Relaxed structures from a DFT study of an O vacancy in amorphous In-Ga-Zn oxide (In:Ga:Zn = 1:3:2)

They can include metastable forms and reference structures, such as a clean host or a free molecule. Learned potentials proposed many of the starting structures, and made any amorphous part.

A periodic cell (Ga36In12O95Zn24, charge +2), relaxed in HSE06:
167
Lattice="12.9295 0 0 0 12.9295 0 0 0 12.9295" pbc="T T T"
Ga 1.131 7.728 0.136
O 1.795 11.469 0.133
O 6.777 1.934 0.497
O 2.097 2.028 0.539
O 5.538 7.547 0.584
Ga 3.889 1.985 0.65
O 4.721 10.497 0.765
O 6.234 4.989 0.88
O 4.283 0.187 0.953
In 8.351 3.387 0.983
O 0.467 6.289 1.039
Ga 7.287 6.563 1.111
O 3.322 5.56 1.256
Ga 11.002 9.747 1.412
In 11.391 6.146 1.455
O 1.612 8.772 1.62
O 0.232 0.681 1.702
Ga 1.348 10.61 1.715
O 7.265 12.182 1.683
O 10.33 12.55 1.688
Ga 4.797 4.759 1.99
O 8.694 5.157 1.982
O 12.431 10.8 2.012
Ga 6.833 1.038 2.1
O 4.387 2.986 2.133
O 10.772 8.001 2.121
Ga 1.313 2.059 2.205
Zn 1.579 5.24 2.248
O 9.305 10.015 2.156
O 7.472 7.767 2.492
In 4.94 11.706 2.517
Ga 8.894 11.729 2.494
O 8.31 2.001 2.618
Ga 11.921 12.687 2.624
O 0.624 3.631 2.712
O 2.659 11.445 2.793
Ga 9.111 8.35 3.143
Ga 2.309 8.074 3.233
O 11.261 5.194 3.309
O 5.372 5.724 3.384
Zn 5.722 7.709 3.414
O 4.039 8.561 3.439
O 5.614 0.75 3.478
O 2.3 1.397 3.691
O 11.179 1.369 3.732
Ga 9.269 5.052 3.706
Zn 4.086 2.091 3.844
Zn 11.924 3.353 3.765
O 1.92 6.382 3.892
Ga 1.862 12.561 4.02
Ga 9.334 1.526 4.108
O 0.005 12.443 4.247
O 9.064 12.455 4.155
O 5.482 10.849 4.274
O 9.403 6.798 4.359
O 1.69 9.382 4.378
O 9.697 3.498 4.613
O 9.031 9.429 4.728
Zn 11.36 6.439 4.811
In 3.66 10.034 4.967
In 5.611 4.849 5.144
Zn 7.022 9.938 5.097
O 6.47 8.079 5.227
Zn 6.236 1.195 5.336
Ga 12.086 0.761 5.405
O 4.946 2.901 5.436
O 7.65 4.951 5.356
O 8.075 1.69 5.527
O 2.751 11.971 5.529
O 12.412 2.69 5.631
Ga 2.395 5.995 5.663
Zn 0.425 9.118 5.676
Zn 7.929 6.929 5.785
O 11.753 8.072 5.779
Ga 9.464 11.7 5.822
Ga 8.42 3.401 6.115
Ga 10.084 8.84 6.138
O 2.208 4.239 6.18
O 4.218 5.991 6.158
O 10.535 0.255 6.275
O 7.754 11.223 6.387
O 11.673 5.443 6.486
O 0.531 0.55 6.739
O 1.471 7.25 6.737
Zn 5.173 7.703 6.699
In 1.287 2.508 6.813
O 3.936 9.13 6.789
O 10.502 10.491 6.799
Ga 1.526 11.927 6.917
Ga 11.611 3.722 6.96
O 5.872 0.53 7.148
Zn 3.881 3.739 7.116
O 9.252 7.565 7.146
O 0.519 10.434 7.082
O 9.917 3.153 7.368
In 12.558 6.868 7.636
Zn 3.996 0.445 7.713
O 6.617 6.908 7.725
Zn 9.87 1.193 7.794
O 7.36 3.478 7.754
Ga 7.014 12.093 7.767
O 2.999 2.115 7.892
Zn 2.55 8.457 7.917
O 12.873 3.306 8.276
O 2.695 12.091 8.314
Zn 6.449 5.146 8.462
In 11.851 10.457 8.453
O 8.405 0.057 8.59
Zn 6.453 1.936 8.595
Ga 8.194 7.405 8.63
Zn 9.008 4.06 8.846
O 4.755 4.317 8.771
O 12.133 8.444 8.86
O 6.014 11.202 9.037
O 3.326 7.077 9.285
O 8.208 5.724 9.449
O 10.731 0.923 9.52
O 4.78 1.005 9.555
O 12.754 5.956 9.609
O 2.252 9.496 9.591
Ga 0.425 4.239 9.832
Ga 3.656 5.383 9.82
O 8.092 8.787 9.764
O 10.434 10.904 9.94
Ga 2.023 11.317 9.856
O 0.182 11.563 9.86
O 2.271 4.141 10.036
Ga 9.525 12.478 10.013
In 3.125 2.204 10.149
Zn 6.458 9.607 10.053
In 12.639 0.912 10.225
Ga 5.035 12.221 10.19
O 7.152 2.085 10.378
O 10.067 3.833 10.416
Ga 12.097 7.532 10.495
Ga 3.299 8.4 10.583
O 1.686 0.857 10.727
O 10.313 7.355 10.773
O 3.505 11.618 10.984
O 12.717 3.033 11.095
O 4.95 9.034 11.073
Zn 8.829 2.418 11.152
O 4.633 5.541 11.391
In 9.207 5.689 11.385
Zn 11.813 11.031 11.455
Ga 6.124 1.467 11.737
In 9.11 8.858 11.652
O 5.953 12.584 11.728
O 8.928 12.86 11.705
O 0.025 8.384 11.823
O 4.561 2.524 11.903
Ga 11.198 3.546 11.908
Zn 6.012 4.36 11.938
O 7.904 4.118 12
O 12.102 12.91 12.039
O 2.766 7.604 12.174
O 7.306 9.937 12.189
O 8.317 7.11 12.63
O 10.653 9.945 12.567
Zn 7.529 11.816 12.602
O 10.851 5.132 12.719
Zn 1.013 0.395 12.793
O 10.029 2.397 12.814
Ga 5.692 9.216 12.788
Ga 3.609 11.708 12.83
Zn 10.435 0.46 12.905
Ga 4.115 6.554 12.857

A periodic cell (Ga36In12O95Zn24, charge +2), relaxed in r2SCAN:
167
Lattice="12.9295 0 0 0 12.9295 0 0 0 12.9295" pbc="T T T"
Zn 0.869 0.331 0.034
Zn 10.361 0.576 0.005
Ga 4.073 6.548 0.074
Ga 1.074 7.701 0.194
O 1.729 11.459 0.155
O 2.007 1.938 0.543
O 6.742 1.915 0.455
O 5.553 7.566 0.518
Ga 3.818 1.936 0.62
O 4.65 10.459 0.74
In 8.329 3.358 0.902
O 0.391 6.195 0.945
O 4.242 0.158 0.956
O 6.107 4.991 1.008
Ga 7.232 6.512 1.183
In 11.283 6.185 1.296
O 3.258 5.642 1.447
Ga 11.025 9.776 1.414
O 10.336 12.504 1.65
O 1.563 8.732 1.678
O 7.227 12.111 1.656
O 0.221 0.613 1.837
Ga 1.335 10.576 1.75
Ga 6.817 0.981 2.044
O 8.63 5.113 1.95
O 9.227 9.949 1.999
O 4.269 2.944 2.116
O 10.803 8.03 2.11
O 12.423 10.784 2.084
Ga 4.689 4.726 2.161
Zn 1.444 5.204 2.225
Ga 1.317 2.001 2.285
Ga 8.876 11.672 2.436
O 8.351 1.907 2.501
In 4.914 11.626 2.544
O 7.385 7.672 2.608
Ga 11.88 12.632 2.736
O 0.646 3.572 2.814
O 2.659 11.38 2.816
O 11.235 5.164 3.098
Ga 9.083 8.312 3.068
Ga 2.217 8.025 3.313
O 5.617 0.646 3.422
O 3.977 8.391 3.547
Ga 9.32 4.988 3.648
Zn 5.66 7.553 3.592
O 5.201 5.596 3.652
O 11.212 1.229 3.775
O 2.298 1.308 3.75
Zn 4.083 1.99 3.821
Zn 11.92 3.383 3.849
O 1.529 6.398 3.844
Ga 9.379 1.462 3.996
O 9.114 12.368 4.106
Ga 1.865 12.463 4.084
O 9.502 6.781 4.261
O 5.462 10.688 4.295
O 0.021 12.348 4.357
O 9.851 3.395 4.476
Zn 11.516 6.494 4.535
O 1.665 9.357 4.471
O 8.956 9.386 4.626
Zn 7.009 9.811 5.107
In 3.664 9.886 5.088
In 5.855 4.563 5.243
O 7.904 4.877 5.212
Zn 6.269 1.127 5.289
O 8.126 1.602 5.387
O 4.988 2.714 5.353
O 6.475 7.917 5.379
Ga 12.115 0.716 5.496
Ga 1.402 5.773 5.587
Zn 8.053 6.845 5.617
O 2.804 11.884 5.582
O 12.425 2.621 5.668
O 12.536 5.274 5.721
O 11.659 8.04 5.737
Zn 0.405 9.043 5.793
Ga 9.443 11.718 5.817
Ga 10.009 8.836 6.049
Ga 8.542 3.272 6.059
O 2.346 4.327 6.166
O 10.574 0.17 6.385
O 7.75 11.144 6.357
O 10.446 10.455 6.745
O 0.588 0.538 6.824
In 1.33 2.544 6.769
O 1.207 7.244 6.77
Ga 11.667 3.946 6.87
O 5.22 5.545 6.944
Zn 5.312 7.547 6.946
O 3.929 8.892 6.899
Ga 1.54 11.88 6.947
O 5.863 0.412 7.056
O 9.087 7.638 7.087
O 0.461 10.448 7.101
Zn 3.937 3.925 7.22
O 9.972 3.049 7.265
O 7.214 3.297 7.45
Zn 4.006 0.445 7.606
O 10.793 5.422 7.611
In 12.176 6.888 7.627
Ga 6.975 12.002 7.723
Zn 9.859 1.206 7.818
O 3.1 2.168 7.762
Zn 2.497 8.132 7.912
O 0.016 3.438 8.22
O 2.754 12.045 8.325
Zn 6.389 4.814 8.411
O 6.574 8.034 8.411
In 11.766 10.575 8.408
Zn 6.572 1.791 8.501
Zn 9.418 4.498 8.532
O 8.315 0.066 8.559
Ga 8.267 7.463 8.704
O 11.931 8.55 8.883
O 5.959 11.142 9.001
O 4.735 4.008 9.134
O 7.957 5.645 9.143
O 3.609 7.013 9.272
O 4.809 0.929 9.492
Zn 5.817 9.296 9.47
O 0.146 6.206 9.557
O 1.767 8.889 9.648
O 10.525 1.135 9.665
Ga 0.476 4.418 9.746
O 10.353 11.046 9.901
O 0.098 11.702 9.862
Ga 1.891 12.111 9.944
In 3.308 2.35 9.975
Ga 3.72 5.342 9.951
O 2.267 4.192 10.092
Ga 9.383 12.585 10.057
Ga 0.179 8.002 10.194
Ga 4.985 12.153 10.165
In 12.508 1.202 10.257
O 7.163 1.99 10.328
O 9.947 4.074 10.327
O 9.177 7.743 10.272
O 1.665 1.008 10.398
Ga 3.192 8.27 10.605
Zn 8.791 2.629 10.918
O 12.648 3.24 11.017
O 4.74 9.167 11.019
O 3.388 11.675 10.973
In 8.913 5.814 11.24
Zn 11.717 11.195 11.399
O 4.569 5.521 11.563
Ga 6.123 1.411 11.688
O 5.883 12.529 11.718
Ga 11.103 3.779 11.777
O 8.886 12.799 11.801
O 4.554 2.494 11.897
O 12.859 8.397 11.926
O 12.072 0.14 12.043
O 7.752 4.192 11.96
In 9.056 8.941 11.953
Zn 5.844 4.228 12.086
O 2.708 7.532 12.227
O 7.248 9.909 12.151
O 10.705 5.408 12.458
O 10.703 10.008 12.555
Zn 7.456 11.778 12.595
O 10.004 2.523 12.67
Ga 5.62 9.226 12.69
O 8.416 7.124 12.828
Ga 3.554 11.702 12.83

A periodic cell (Ga36In12O95Zn24, charge +2), relaxed in HSE06:
167
Lattice="12.9295 0 0 0 12.9295 0 0 0 12.9295" pbc="T T T"
Zn 10.362 0.57 0.006
Zn 0.859 0.308 0.061
Ga 4.1 6.543 0.086
Ga 1.106 7.699 0.195
O 1.733 11.451 0.164
O 1.997 1.925 0.55
O 6.745 1.921 0.46
O 5.555 7.593 0.512
Ga 3.803 1.934 0.618
O 4.66 10.478 0.735
In 8.349 3.336 0.908
O 0.405 6.199 0.933
O 4.236 0.16 0.95
O 6.043 5.043 0.992
Ga 7.221 6.51 1.19
In 11.317 6.206 1.283
Ga 11.019 9.777 1.41
O 3.256 5.657 1.455
O 7.25 12.111 1.643
O 1.574 8.725 1.685
O 10.344 12.495 1.653
O 0.202 0.622 1.843
Ga 1.335 10.563 1.752
Ga 6.829 0.967 2.035
O 8.545 5.073 1.973
O 9.239 9.954 2.023
O 4.256 2.952 2.101
O 10.79 8.028 2.09
O 12.424 10.773 2.077
Ga 4.671 4.731 2.173
Zn 1.445 5.203 2.222
Ga 1.307 1.997 2.288
Ga 8.883 11.676 2.443
O 8.366 1.884 2.49
In 4.9 11.624 2.545
O 7.386 7.67 2.608
Ga 11.88 12.627 2.743
O 0.648 3.57 2.811
O 2.654 11.375 2.809
O 11.205 5.178 3.06
Ga 9.079 8.312 3.069
Ga 2.223 8.016 3.32
O 5.626 0.629 3.403
Ga 9.308 4.984 3.631
Zn 5.66 7.538 3.608
O 3.975 8.379 3.561
O 2.305 1.291 3.729
O 5.21 5.578 3.662
O 11.21 1.208 3.79
Zn 4.092 1.977 3.793
O 1.539 6.393 3.846
Zn 11.938 3.437 3.878
Ga 9.388 1.465 3.993
O 9.114 12.361 4.113
Ga 1.866 12.455 4.081
O 9.492 6.772 4.251
O 5.444 10.679 4.282
O 0.026 12.341 4.35
O 9.854 3.403 4.462
Zn 11.482 6.495 4.54
O 1.667 9.337 4.481
O 8.951 9.365 4.638
Zn 7.006 9.823 5.111
In 3.661 9.869 5.09
In 5.863 4.548 5.245
O 7.901 4.874 5.218
Zn 6.28 1.137 5.286
O 5.006 2.708 5.313
O 8.14 1.612 5.377
O 6.476 7.923 5.386
Ga 12.12 0.71 5.49
O 12.515 5.226 5.635
Ga 1.372 5.757 5.574
Zn 8.054 6.849 5.613
O 2.796 11.856 5.571
O 12.429 2.606 5.677
O 11.647 8.034 5.759
Zn 0.388 9.05 5.787
Ga 9.45 11.722 5.824
Ga 8.548 3.278 6.054
Ga 9.999 8.837 6.066
O 2.321 4.324 6.166
O 10.587 0.163 6.39
O 7.757 11.155 6.367
O 0.612 0.537 6.796
In 1.326 2.54 6.778
O 1.177 7.208 6.778
O 10.442 10.453 6.755
Ga 11.681 3.954 6.856
O 5.223 5.533 6.931
O 3.911 8.867 6.886
Ga 1.545 11.876 6.939
Zn 5.319 7.546 6.95
O 5.87 0.417 7.058
O 9.075 7.64 7.1
O 0.448 10.459 7.094
Zn 3.908 3.963 7.232
O 9.978 3.079 7.258
O 7.213 3.291 7.436
Zn 4.011 0.461 7.612
O 10.837 5.438 7.606
In 12.178 6.917 7.66
Ga 6.987 12.02 7.728
Zn 9.886 1.227 7.808
O 3.099 2.183 7.758
Zn 2.494 8.091 7.912
O 0.033 3.473 8.202
O 2.754 12.052 8.316
Zn 6.393 4.802 8.4
O 6.565 8.028 8.434
In 11.773 10.578 8.408
Zn 6.584 1.794 8.504
Zn 9.459 4.531 8.538
O 8.324 0.087 8.559
Ga 8.255 7.456 8.715
O 11.941 8.564 8.908
O 5.964 11.167 9.004
O 4.725 4.018 9.133
O 7.962 5.639 9.141
O 3.606 6.996 9.281
O 4.798 0.937 9.494
Zn 5.824 9.323 9.463
O 10.565 1.126 9.643
O 0.144 6.212 9.577
O 1.78 8.865 9.65
Ga 0.48 4.425 9.743
O 10.368 11.062 9.882
O 0.112 11.693 9.862
Ga 1.894 12.124 9.932
In 3.306 2.356 9.962
Ga 3.719 5.336 9.971
Ga 9.406 12.601 10.041
O 2.266 4.188 10.099
Ga 0.194 8.006 10.21
Ga 4.983 12.168 10.168
In 12.514 1.201 10.283
O 7.146 2.009 10.339
O 9.931 4.086 10.343
O 9.152 7.732 10.289
O 1.659 1.021 10.361
Ga 3.206 8.258 10.606
Zn 8.765 2.655 10.942
O 12.628 3.249 11
O 4.74 9.176 11.01
O 3.385 11.699 10.975
In 8.902 5.81 11.257
Zn 11.707 11.184 11.392
O 4.571 5.52 11.568
Ga 6.116 1.417 11.697
O 5.892 12.54 11.711
Ga 11.097 3.787 11.778
O 8.901 12.803 11.78
O 4.546 2.488 11.9
O 12.885 8.396 11.939
O 12.075 0.129 12.042
O 7.749 4.198 11.992
In 9.04 8.919 11.969
Zn 5.835 4.22 12.108
O 7.254 9.908 12.147
O 2.733 7.528 12.231
O 10.691 5.4 12.482
O 10.685 9.984 12.552
Zn 7.468 11.781 12.578
O 10.006 2.525 12.669
Ga 5.618 9.241 12.68
O 8.407 7.112 12.836
Ga 3.55 11.706 12.831

A periodic cell (Ga36In12O95Zn24, charge +2), relaxed in r2SCAN:
167
Lattice="12.9295 0 0 0 12.9295 0 0 0 12.9295" pbc="T T T"
Ga 4.058 6.666 0.083
Ga 1.057 7.688 0.065
O 1.757 11.464 0.103
O 6.79 1.909 0.499
O 2.127 2.031 0.482
Ga 3.926 1.983 0.637
O 5.533 7.609 0.684
O 4.663 10.497 0.77
In 8.345 3.369 0.91
O 0.43 6.179 0.876
O 4.264 0.183 0.961
O 6.132 5.037 1.037
Ga 7.254 6.55 1.172
In 11.348 6.197 1.324
O 3.282 5.699 1.442
Ga 11.03 9.746 1.391
O 0.183 0.7 1.608
O 1.509 8.717 1.586
Ga 1.34 10.578 1.679
O 7.265 12.155 1.688
O 10.317 12.551 1.663
O 8.634 5.121 2.006
O 12.427 10.813 1.99
Ga 6.873 1.028 2.106
Ga 1.34 2.005 2.143
O 4.35 2.997 2.134
O 9.277 9.954 2.057
Ga 4.718 4.793 2.184
Zn 1.494 5.196 2.157
O 10.843 8.02 2.171
In 4.95 11.694 2.523
Ga 8.898 11.67 2.452
O 8.371 1.999 2.607
O 7.429 7.691 2.616
Ga 11.927 12.692 2.592
O 0.683 3.575 2.728
O 2.654 11.36 2.788
O 11.24 5.161 3.109
Ga 9.102 8.343 3.127
Ga 2.195 8.008 3.219
O 5.639 0.673 3.447
Zn 5.68 7.572 3.549
O 3.955 8.355 3.522
O 2.302 1.302 3.604
O 11.188 1.4 3.714
Zn 11.955 3.33 3.663
Ga 9.305 5.06 3.714
O 5.166 5.619 3.726
Zn 4.06 2.008 3.798
O 1.545 6.376 3.808
Ga 1.845 12.496 4.008
Ga 9.361 1.363 4.058
O 9.118 12.371 4.13
O 5.452 10.685 4.242
O 12.912 12.454 4.224
O 9.501 6.829 4.336
O 1.595 9.348 4.343
Zn 11.552 6.587 4.449
O 8.955 9.422 4.682
O 9.997 3.677 4.815
In 3.584 9.959 4.929
Zn 6.986 9.855 5.126
O 7.829 4.911 5.21
Zn 6.231 1.148 5.33
In 5.783 4.517 5.312
Ga 12.116 0.782 5.432
O 8.093 1.705 5.372
O 4.909 2.681 5.366
O 6.455 7.958 5.405
O 2.752 11.903 5.506
Ga 1.45 5.79 5.56
O 12.418 2.688 5.696
O 12.552 5.359 5.693
Zn 8.019 6.858 5.705
O 11.671 8.062 5.723
Zn 0.433 9.027 5.747
Ga 9.449 11.72 5.868
Ga 10.039 8.865 6.08
Ga 8.409 3.333 6.164
O 10.532 0.275 6.272
Ga 11.215 4.022 6.294
O 2.263 4.359 6.336
O 7.719 11.209 6.339
Zn 4.932 7.487 6.542
O 0.574 0.539 6.726
O 3.82 8.943 6.738
O 1.277 7.272 6.757
O 10.512 10.491 6.773
O 5.194 5.661 6.948
Ga 1.554 11.917 6.923
In 1.197 2.583 6.984
O 5.87 0.483 7.131
O 8.997 7.78 7.149
O 0.578 10.39 7.101
O 9.823 3.046 7.368
O 6.975 3.431 7.393
Zn 3.849 4.014 7.403
O 10.663 5.45 7.383
In 12.289 6.717 7.515
Zn 3.989 0.547 7.689
Zn 9.908 1.189 7.846
Ga 6.992 12.054 7.756
O 3.039 2.235 7.904
Zn 2.412 8.388 7.944
O 2.741 12.122 8.305
In 11.883 10.433 8.434
Zn 6.44 5.014 8.464
O 8.47 12.847 8.516
Zn 6.396 1.979 8.553
O 0.057 2.866 8.711
Zn 9.653 4.523 8.68
O 11.95 8.366 8.77
Ga 8.892 7.494 8.929
O 5.988 11.184 9.04
O 4.781 4.2 9.162
O 8.082 5.798 9.203
O 3.358 7.078 9.297
O 4.798 1.037 9.546
O 12.72 5.882 9.567
O 2.22 9.506 9.589
O 10.538 1.06 9.705
O 8.097 8.838 9.837
Ga 2.015 11.368 9.846
O 0.173 11.577 9.823
O 10.447 10.873 9.92
Ga 0.426 4.204 9.957
Ga 3.653 5.426 10.003
Zn 6.438 9.611 10.049
Ga 9.484 12.41 10.016
In 12.633 1.18 10.149
In 3.155 2.269 10.153
O 2.262 4.205 10.186
Ga 5.029 12.252 10.18
O 7.268 1.995 10.27
O 10.002 3.938 10.425
O 10.102 7.255 10.434
Ga 12.007 7.421 10.379
Ga 3.303 8.432 10.576
O 1.701 0.879 10.724
Zn 9.052 2.237 10.807
O 3.51 11.606 10.976
O 4.964 9.013 11.087
O 12.71 3.137 11.35
In 8.927 5.642 11.351
Zn 11.811 11.129 11.403
O 4.567 5.65 11.576
Ga 6.228 1.517 11.678
In 9.068 8.926 11.732
O 5.948 12.631 11.719
O 8.934 12.767 11.729
O 12.735 8.206 11.809
O 12.088 0.069 11.94
O 4.637 2.566 11.913
Ga 11.114 3.649 11.94
O 7.691 4.13 11.988
Zn 5.808 4.323 12.102
O 2.731 7.683 12.192
O 7.277 9.965 12.246
O 10.699 9.938 12.531
O 10.644 5.255 12.633
Zn 7.486 11.847 12.619
Zn 1.003 0.429 12.687
O 9.963 2.41 12.729
O 8.321 7.147 12.69
Ga 5.668 9.241 12.815
Ga 3.576 11.733 12.824
Zn 10.446 0.487 12.876

A periodic cell (Ga36In12O95Zn24, charge +2), relaxed in HSE06:
167
Lattice="12.9295 0 0 0 12.9295 0 0 0 12.9295" pbc="T T T"
Ga 4.078 6.644 0.08
Ga 1.081 7.682 0.06
O 1.762 11.464 0.116
O 6.786 1.905 0.504
O 2.126 2.022 0.498
Ga 3.919 1.976 0.642
O 5.528 7.617 0.681
O 4.673 10.506 0.769
In 8.348 3.352 0.914
O 0.443 6.184 0.879
O 4.261 0.176 0.959
O 6.101 5.062 1.015
Ga 7.249 6.543 1.168
In 11.378 6.217 1.317
O 3.285 5.686 1.43
Ga 11.027 9.749 1.379
O 0.174 0.703 1.607
O 1.524 8.713 1.584
Ga 1.342 10.569 1.681
O 7.281 12.154 1.689
O 10.328 12.552 1.672
O 8.576 5.085 2.024
O 12.429 10.803 1.984
Ga 6.872 1.016 2.105
Ga 1.334 1.997 2.149
O 4.353 2.997 2.129
O 10.83 8.023 2.145
O 9.292 9.966 2.072
Ga 4.715 4.789 2.177
Zn 1.498 5.188 2.159
In 4.928 11.695 2.526
Ga 8.907 11.678 2.458
O 8.377 1.975 2.594
O 7.437 7.694 2.597
Ga 11.935 12.685 2.592
O 0.681 3.565 2.73
O 2.645 11.36 2.792
O 11.225 5.174 3.083
Ga 9.1 8.35 3.121
Ga 2.202 8.004 3.222
O 5.64 0.665 3.443
Zn 5.684 7.579 3.532
O 3.954 8.357 3.529
O 2.308 1.292 3.598
O 11.184 1.408 3.728
Zn 11.948 3.346 3.664
Ga 9.302 5.065 3.7
O 5.18 5.619 3.707
Zn 4.067 2.005 3.789
O 1.575 6.366 3.811
Ga 9.36 1.355 4.049
Ga 1.842 12.495 4.012
O 9.125 12.368 4.138
O 5.431 10.687 4.233
O 12.91 12.465 4.219
O 9.498 6.829 4.319
O 1.598 9.332 4.349
Zn 11.53 6.591 4.452
O 8.947 9.41 4.685
O 10.002 3.706 4.813
In 3.577 9.95 4.932
Zn 6.981 9.876 5.128
O 7.829 4.915 5.219
Zn 6.232 1.167 5.341
In 5.795 4.531 5.286
Ga 12.111 0.796 5.429
O 8.097 1.723 5.354
O 4.921 2.706 5.351
O 6.467 7.968 5.388
O 2.734 11.884 5.506
Ga 1.434 5.78 5.556
O 12.411 2.699 5.716
O 12.538 5.372 5.672
Zn 8.032 6.872 5.696
O 11.662 8.069 5.727
Zn 0.424 9.041 5.751
Ga 9.451 11.731 5.881
Ga 10.034 8.873 6.085
Ga 8.41 3.339 6.16
O 10.539 0.277 6.281
Ga 11.211 4.036 6.292
O 2.237 4.354 6.346
O 7.72 11.229 6.346
Zn 4.958 7.482 6.513
O 0.585 0.556 6.702
O 3.827 8.923 6.72
O 1.267 7.258 6.757
O 10.498 10.493 6.779
O 5.198 5.65 6.921
Ga 1.537 11.924 6.92
In 1.182 2.588 7.002
O 5.862 0.487 7.14
O 0.535 10.421 7.087
O 9.007 7.777 7.157
O 9.82 3.063 7.36
O 6.992 3.419 7.399
Zn 3.849 3.993 7.378
O 10.7 5.446 7.409
In 12.29 6.733 7.515
Zn 3.975 0.533 7.703
Zn 9.914 1.207 7.846
Ga 6.995 12.072 7.766
O 3.025 2.225 7.904
Zn 2.457 8.315 7.938
O 2.717 12.105 8.307
Zn 6.444 5.009 8.438
In 11.875 10.427 8.439
O 8.469 12.87 8.523
Zn 6.382 1.989 8.57
O 0.067 2.891 8.731
Zn 9.655 4.528 8.685
O 11.931 8.366 8.771
Ga 8.9 7.493 8.936
O 5.996 11.198 9.049
O 4.788 4.186 9.136
O 8.084 5.805 9.204
O 3.403 7.043 9.294
O 4.772 1.027 9.554
O 12.747 5.907 9.566
O 2.268 9.446 9.57
O 10.54 1.093 9.708
O 8.114 8.835 9.85
Ga 2.024 11.281 9.824
O 10.453 10.916 9.899
O 0.2 11.466 9.859
Ga 0.444 4.235 9.964
Ga 3.678 5.394 10.002
Ga 9.493 12.443 10.017
In 3.133 2.255 10.145
Zn 6.457 9.62 10.051
In 12.607 1.265 10.196
O 2.276 4.196 10.193
Ga 5.016 12.247 10.185
O 7.247 1.994 10.292
O 9.991 3.956 10.44
O 10.104 7.245 10.441
Ga 12.007 7.427 10.38
Ga 3.341 8.387 10.573
O 1.658 0.931 10.734
Zn 9.026 2.266 10.83
O 3.493 11.606 10.973
O 4.979 9.016 11.084
O 12.695 3.195 11.36
In 8.919 5.644 11.357
Zn 11.818 11.127 11.388
O 4.587 5.642 11.566
Ga 6.213 1.502 11.692
In 9.057 8.909 11.746
O 5.939 12.622 11.719
O 8.933 12.777 11.728
O 12.742 8.179 11.819
O 12.079 0.081 11.924
O 4.63 2.551 11.918
Ga 11.096 3.679 11.955
O 7.702 4.129 12.007
Zn 5.811 4.299 12.108
O 2.749 7.66 12.186
O 7.28 9.96 12.25
O 10.688 9.925 12.521
Zn 7.487 11.845 12.616
Zn 0.997 0.421 12.686
O 9.967 2.422 12.737
O 10.62 5.268 12.664
O 8.303 7.14 12.68
Ga 5.668 9.243 12.814
Ga 3.574 11.725 12.823
Zn 10.444 0.492 12.88
